Relaxed crystal structures

Li2MgSnS4 (Pc), relaxed in r2SCAN:
{"group": "Pn", "cell": {"a": 8.056, "b": 6.876, "c": 6.455, "beta": 90.12}, "sites": [["Sn", "2a", 0, 0.8304, 0], ["Li", "2a", 0.4995, 0.8403, -0.005], ["Mg", "2a", 0.2477, 0.3297, -0.0025], ["Li", "2a", 0.7521, 0.3302, -0.0028], ["S", "2a", 0.0012, 0.824, 0.3726], ["S", "2a", 0.499, 0.8408, 0.3758], ["S", "2a", 0.2537, 0.3308, 0.3788], ["S", "2a", 0.7449, 0.332, 0.3767]]}

Na2BeSnS4 (Pc), relaxed in r2SCAN:
{"group": "Pn", "cell": {"a": 9.029, "b": 6.408, "c": 6.311, "beta": 89.65}, "sites": [["Sn", "2a", 0, 0.813, 0], ["Na", "2a", 0.4928, 0.8038, -0.02], ["Be", "2a", 0.2483, 0.3117, -0.0006], ["Na", "2a", 0.7512, 0.3138, -0.0368], ["S", "2a", 0.9581, 0.7766, 0.3764], ["S", "2a", 0.5427, 0.8244, 0.4153], ["S", "2a", 0.2706, 0.2738, 0.3323], ["S", "2a", 0.7224, 0.3708, 0.4037]]}

Li2MgSnS4 (Pna21), relaxed in r2SCAN:
{"group": "Pna2_1", "cell": {"a": 13.735, "b": 8.035, "c": 6.456}, "sites": [["Sn", "4a", 0.1669, 0.0069, 0], ["Li", "4a", 0.1678, 0.5059, -0.0037], ["Mg", "4a", 0.4145, 0.2601, -0.0041], ["Li", "4a", 0.4157, 0.7517, -0.0039], ["S", "4a", 0.1676, 0.0082, 0.372], ["S", "4a", 0.1678, 0.5061, 0.3758], ["S", "4a", 0.4139, 0.2602, 0.3772], ["S", "4a", 0.4158, 0.7521, 0.3763]]}

Li2MgSnS4 (P21/c), relaxed in r2SCAN:
{"group": "P2_1/n", "cell": {"a": 8.223, "b": 13.881, "c": 6.457, "beta": 90.27}, "sites": [["Sn", "4e", 0.2425, 0.4132, 0.3266], ["Mg", "4e", 0.4964, 0.1652, 0.3275], ["Li", "4e", -0.0128, 0.166, 0.3263], ["Li", "4e", 0.7404, 0.4255, 0.1815], ["S", "4e", 0.0009, 0.333, 0.2108], ["S", "4e", 0.4825, 0.3322, 0.2085], ["S", "4e", 0.241, 0.0771, 0.2838], ["S", "4e", 0.7432, 0.0899, 0.1999]]}

Li4CdSn2S7 (Cc), relaxed in r2SCAN:
{"group": "Cc", "cell": {"a": 17.616, "b": 6.947, "c": 10.388, "beta": 94.01}, "sites": [["Sn", "4a", 0, 0.3304, 0], ["Li", "4a", 0.852, 0.3444, 0.2882], ["Sn", "4a", 0.7155, 0.3409, 0.5644], ["Li", "4a", 0.5737, 0.3357, 0.8648], ["Cd", "4a", 0.4257, 0.328, 0.1403], ["Li", "4a", 0.281, 0.3309, 0.4379], ["Li", "4a", 0.1473, 0.3216, 0.7243], ["S", "4a", 0.1091, 0.3331, 0.1617], ["S", "4a", 0.9668, 0.346, 0.4411], ["S", "4a", 0.8135, 0.3253, 0.7384], ["S", "4a", 0.6766, 0.3371, 0.0275], ["S", "4a", 0.5379, 0.3333, 0.3127], ["S", "4a", 0.3946, 0.3196, 0.5924], ["S", "4a", 0.2522, 0.3371, 0.8852]]}

Li2CdSnS4 (Pc), relaxed in r2SCAN:
{"group": "Pn", "cell": {"a": 8.081, "b": 6.955, "c": 6.534, "beta": 90.31}, "sites": [["Sn", "2a", 0, 0.8306, 0], ["Li", "2a", 0.5007, 0.8415, -0.005], ["Cd", "2a", 0.2477, 0.3301, -0.0011], ["Li", "2a", 0.753, 0.3283, -0.0011], ["S", "2a", 0.0084, 0.8295, 0.3681], ["S", "2a", 0.492, 0.8463, 0.3707], ["S", "2a", 0.2537, 0.3348, 0.3901], ["S", "2a", 0.7456, 0.3233, 0.3731]]}

Li4MgSn2S7 (Cc), relaxed in r2SCAN:
{"group": "Cc", "cell": {"a": 17.52, "b": 6.907, "c": 10.345, "beta": 94.39}, "sites": [["Sn", "4a", 0, 0.331, 0], ["Li", "4a", 0.8534, 0.3426, 0.287], ["Sn", "4a", 0.7177, 0.3399, 0.5638], ["Li", "4a", 0.5728, 0.3383, 0.8634], ["Mg", "4a", 0.4265, 0.3284, 0.1406], ["Li", "4a", 0.2831, 0.3296, 0.4364], ["Li", "4a", 0.1469, 0.3202, 0.722], ["S", "4a", 0.1106, 0.3325, 0.1617], ["S", "4a", 0.9661, 0.3416, 0.4478], ["S", "4a", 0.8185, 0.322, 0.7357], ["S", "4a", 0.678, 0.3373, 0.0253], ["S", "4a", 0.5351, 0.329, 0.3087], ["S", "4a", 0.3969, 0.3294, 0.5938], ["S", "4a", 0.2527, 0.3382, 0.8828]]}

Li2MgSnS4 (P2/m), relaxed in r2SCAN:
{"group": "P2/m", "cell": {"a": 6.374, "b": 3.7, "c": 6.47, "beta": 108.87}, "sites": [["Sn", "1a", 0, 0, 0], ["Mg", "1e", 0.5, 0.5, 0], ["Li", "1f", 0, 0.5, 0.5], ["Li", "1g", 0.5, 0, 0.5], ["S", "2m", 0.2451, 0, 0.7668], ["S", "2n", 0.7528, 0.5, 0.7557]]}

Li2MgSnS4 (P4122), relaxed in r2SCAN:
{"group": "P4_122", "cell": {"a": 7.427, "c": 10.461}, "sites": [["Sn", "4a", 0, 0.2559, 0], ["Mg", "4b", 0.5, 0.2551, 0], ["Li", "4a", 0, 0.739, 0], ["Li", "4b", 0.5, 0.7413, 0], ["S", "8d", 0.2438, 0.0058, -0.0055], ["S", "8d", 0.2447, 0.4908, 0.0013]]}
